Relaxed point defects in ZnAsCaSr2GaO4 (P4/nmm)

Each is one defect in a periodic cell, named by the atoms that it adds and removes. Nearby atoms may have rearranged, and its site needn't be the most stable one. Unless it was free, the lattice is the bulk crystal's, which may come from another functional.

Ga in place of one Ca atom (As10Ca9Ga11O40Sr20Zn10, charge +1), relaxed in r2SCAN:
100
Lattice="7.6882 -3.8441 0 3.8441 7.6882 0 0 0 20.947" pbc="T T T"
Zn 8.66 -0.964 0.007
Zn 4.789 6.73 0.005
As 4.812 0.927 1.524
As 8.641 4.84 1.521
As 0.959 0.959 1.598
As 8.632 0.951 1.604
As 4.826 4.814 1.602
Ca 2.881 2.891 3.148
Ca 6.726 2.882 3.143
Ca 10.574 2.875 3.148
Ca 2.888 -0.966 3.151
Ca 6.722 -0.958 3.152
O 6.726 -2.886 4.563
O 4.804 -0.962 4.581
O 8.648 -0.96 4.582
O 2.884 0.963 4.561
O 6.721 0.964 4.578
O 4.802 2.88 4.564
O 8.651 2.885 4.562
O 2.882 4.806 4.57
O 6.732 4.801 4.578
O 4.807 6.727 4.58
Ga 0.962 0.962 4.916
Ga 4.801 0.96 4.924
Ga 8.645 0.964 4.916
Ga 4.807 4.803 4.913
Ga 8.651 4.802 4.924
Sr 2.88 -0.963 6.614
Sr 6.729 -0.962 6.615
Sr 2.881 2.885 6.613
Sr 6.725 2.884 6.614
Sr 10.575 2.882 6.614
O 0.963 0.962 6.807
O 4.798 0.961 6.816
O 8.647 0.97 6.81
O 4.804 4.798 6.808
O 8.655 4.8 6.816
O 2.882 -0.966 9.184
O 6.726 -0.955 9.182
Sr 0.959 0.962 9.224
Sr 4.803 0.961 9.234
Sr 8.65 0.959 9.231
O 2.884 2.886 9.183
O 6.728 2.882 9.182
O 10.57 2.878 9.184
Sr 4.805 4.804 9.231
Sr 8.652 4.808 9.234
Sr 2.885 -0.963 11.692
Sr 6.726 -0.962 11.691
Sr 2.886 2.888 11.691
Sr 6.724 2.886 11.69
Sr 10.571 2.881 11.692
O 0.962 0.962 11.757
O 4.814 0.956 11.782
O 8.649 0.969 11.781
O 4.802 4.801 11.781
O 8.641 4.808 11.782
O 6.747 -0.977 14.146
O 2.863 -0.942 14.145
O 2.873 2.858 14.137
O 6.73 2.885 14.132
O 10.583 2.906 14.139
Sr 0.959 0.962 14.243
Sr 4.819 0.961 14.299
Sr 8.649 0.971 14.301
Sr 4.806 4.793 14.3
Sr 8.639 4.809 14.299
Ga 2.884 -0.973 16.036
Ga 6.73 -0.947 16.038
Ga 2.896 2.879 16.026
Ga 6.73 2.885 16.028
Ga 10.56 2.883 16.028
O 2.884 4.804 16.336
O 6.827 -2.873 16.443
O 8.667 -1.058 16.433
O 4.807 -0.96 16.351
O 2.787 0.95 16.442
O 6.778 0.957 16.354
O 4.798 2.835 16.36
O 8.658 2.933 16.361
O 6.679 4.81 16.356
O 4.789 6.823 16.431
Ga 0.963 0.96 17.46
Ca 4.811 0.959 17.824
Ca 8.675 0.965 17.825
Ca 4.781 4.801 17.825
Ca 8.646 4.81 17.825
As 6.825 -1.042 19.253
As 2.781 -0.871 19.253
As 2.866 2.875 19.339
As 6.729 2.883 19.323
As 10.584 2.891 19.338
Zn 4.805 -0.96 20.823
Zn 6.74 -2.889 20.924
Zn 6.749 0.933 20.901
Zn 2.866 0.972 20.929
Zn 4.801 2.898 20.937
Zn 8.654 2.865 20.939
Zn 2.884 4.804 20.938
Zn 6.706 4.836 20.893

Ga in place of one Ca atom (As10Ca9Ga11O40Sr20Zn10, charge -1), relaxed in r2SCAN:
100
Lattice="7.6882 -3.8441 0 3.8441 7.6882 0 0 0 20.947" pbc="T T T"
Zn 4.807 -0.962 0.042
Zn 6.704 0.963 0.014
Zn 4.804 2.907 0.007
Zn 8.651 2.859 0.003
Zn 2.885 4.805 0.003
Zn 6.753 4.807 0.017
As 8.639 0.95 1.631
As 0.964 0.962 1.617
As 4.791 0.977 1.643
As 4.816 4.819 1.632
As 8.668 4.785 1.644
Ca 2.886 -0.96 3.133
Ca 6.726 -0.96 3.134
Ca 2.882 2.888 3.133
Ca 6.726 2.884 3.135
Ca 10.573 2.882 3.135
O 6.729 -2.883 4.598
O 4.805 -0.96 4.601
O 8.648 -0.959 4.601
O 2.882 0.964 4.596
O 6.725 0.962 4.597
O 4.803 2.886 4.603
O 8.649 2.883 4.601
O 2.882 4.807 4.596
O 6.728 4.806 4.596
O 4.807 6.73 4.6
Ga 0.962 0.964 4.919
Ga 4.803 0.963 4.918
Ga 8.647 0.963 4.919
Ga 4.805 4.808 4.915
Ga 8.65 4.804 4.917
Sr 2.883 -0.959 6.606
Sr 6.726 -0.959 6.606
Sr 2.882 2.885 6.607
Sr 6.725 2.885 6.605
Sr 10.571 2.885 6.606
O 0.962 0.963 6.821
O 4.804 0.963 6.82
O 8.648 0.964 6.821
O 4.804 4.808 6.818
O 8.648 4.805 6.82
O 2.881 -0.953 9.177
O 6.724 -0.961 9.175
Sr 0.956 0.963 9.234
Sr 4.809 0.965 9.233
Sr 8.649 0.957 9.234
O 2.883 2.883 9.178
O 6.73 2.886 9.176
O 10.568 2.882 9.177
Sr 4.806 4.807 9.231
Sr 8.646 4.812 9.234
Sr 2.88 -0.958 11.718
Sr 6.731 -0.965 11.715
O 4.793 0.976 11.739
O 8.636 0.957 11.74
Sr 2.878 2.886 11.718
Sr 6.722 2.885 11.714
Sr 10.578 2.89 11.719
O 4.816 4.82 11.738
O 8.658 4.792 11.74
O 0.965 0.963 11.754
O 2.935 -0.992 14.108
O 6.673 -0.922 14.106
O 10.528 2.837 14.11
O 2.921 2.931 14.109
O 6.728 2.885 14.127
Sr 4.803 0.967 14.336
Sr 8.647 0.962 14.337
Sr 4.805 4.808 14.335
Sr 8.647 4.805 14.335
Sr 0.958 0.962 14.417
Ga 2.888 -0.957 16.015
Ga 6.716 -0.961 16.014
Ga 2.88 2.888 16.017
Ga 6.727 2.885 16.032
Ga 10.57 2.878 16.019
O 6.673 -2.888 16.236
O 8.637 -0.91 16.235
O 2.929 0.969 16.244
O 4.812 6.677 16.234
O 4.802 -0.958 16.394
O 6.698 0.965 16.369
O 4.808 2.913 16.377
O 8.643 2.855 16.38
O 2.882 4.805 16.393
O 6.755 4.805 16.37
Ca 8.642 0.932 17.8
Ca 4.778 0.967 17.802
Ca 4.81 4.837 17.799
Ca 8.676 4.803 17.802
Ga 0.965 0.966 17.953
As 2.888 2.882 19.347
As 10.568 2.887 19.349
As 2.908 -0.97 19.375
As 6.702 -0.949 19.376
As 6.726 2.885 19.36
Zn 6.729 -2.885 20.94
Zn 8.646 -0.963 20.938
Zn 2.885 0.966 20.939
Zn 4.808 6.728 20.939

Ga in place of one Zn atom (As10Ca10Ga11O40Sr20Zn9, charge +1), relaxed in r2SCAN:
100
Lattice="7.6882 -3.8441 0 3.8441 7.6882 0 0 0 20.947" pbc="T T T"
Zn 4.864 -1.001 0.004
Zn 8.591 -0.919 0.004
Ga 2.883 0.961 -0.002
Zn 8.65 2.884 -0.001
Zn 2.859 4.789 0.053
Zn 6.753 4.822 0.053
As 0.98 0.954 1.564
As 4.786 0.968 1.564
As 8.603 0.968 1.615
As 4.806 4.806 1.638
As 8.696 4.8 1.615
Ca 2.889 -0.971 3.184
Ca 6.727 -0.96 3.177
Ca 2.877 2.895 3.184
Ca 6.73 2.895 3.176
Ca 10.568 2.873 3.176
O 6.734 -2.886 4.572
O 4.809 -0.958 4.586
O 8.646 -0.963 4.585
O 2.883 0.962 4.575
O 6.72 0.965 4.572
O 4.803 2.885 4.585
O 8.649 2.884 4.591
O 2.879 4.806 4.593
O 6.731 4.805 4.594
O 4.807 6.727 4.585
Ga 0.964 0.959 4.942
Ga 4.802 0.964 4.942
Ga 8.642 0.962 4.934
Ga 4.805 4.806 4.939
Ga 8.657 4.806 4.935
Sr 2.884 -0.963 6.643
Sr 6.727 -0.96 6.644
Sr 2.882 2.887 6.643
Sr 6.727 2.886 6.64
Sr 10.571 2.881 6.64
O 0.964 0.961 6.826
O 4.802 0.962 6.826
O 8.639 0.959 6.822
O 4.805 4.806 6.827
O 8.66 4.808 6.823
O 2.885 -0.96 9.178
O 6.728 -0.961 9.178
Sr 0.96 0.959 9.249
Sr 4.807 0.964 9.25
Sr 8.647 0.962 9.248
O 2.882 2.883 9.178
O 6.73 2.888 9.177
O 10.568 2.88 9.178
Sr 8.651 4.806 9.248
Sr 4.805 4.807 9.251
Sr 2.885 -0.96 11.696
Sr 6.727 -0.96 11.696
Sr 2.882 2.884 11.696
Sr 6.728 2.885 11.697
Sr 10.571 2.882 11.697
O 0.96 0.961 11.767
O 4.806 0.963 11.767
O 8.647 0.963 11.767
O 4.806 4.806 11.769
O 8.652 4.804 11.767
O 2.885 -0.957 14.119
O 6.727 -0.96 14.118
O 2.882 2.88 14.119
O 6.726 2.894 14.123
O 10.573 2.874 14.123
Sr 0.958 0.96 14.302
Sr 4.808 0.964 14.302
Sr 8.647 0.962 14.306
Sr 4.805 4.806 14.303
Sr 8.652 4.805 14.305
Ga 2.886 -0.957 16.003
Ga 6.728 -0.96 16.006
Ga 2.881 2.881 16.003
Ga 6.728 2.891 16.01
Ga 10.571 2.877 16.01
O 6.727 -2.886 16.349
O 6.728 0.965 16.35
O 4.806 -0.958 16.363
O 8.649 -0.963 16.363
O 2.883 0.962 16.369
O 4.803 2.887 16.362
O 8.65 2.884 16.359
O 2.88 4.799 16.37
O 6.731 4.813 16.37
O 4.807 6.725 16.362
Ca 0.95 0.957 17.762
Ca 4.816 0.966 17.762
Ca 8.638 0.964 17.77
Ca 4.806 4.806 17.769
Ca 8.661 4.803 17.77
As 6.727 -0.96 19.309
As 10.568 2.837 19.331
As 6.731 2.93 19.331
As 2.889 -0.94 19.381
As 2.879 2.864 19.381
Zn 6.744 -2.907 20.888
Zn 6.71 0.987 20.889
Zn 4.847 2.943 20.943
Zn 4.764 6.668 20.942
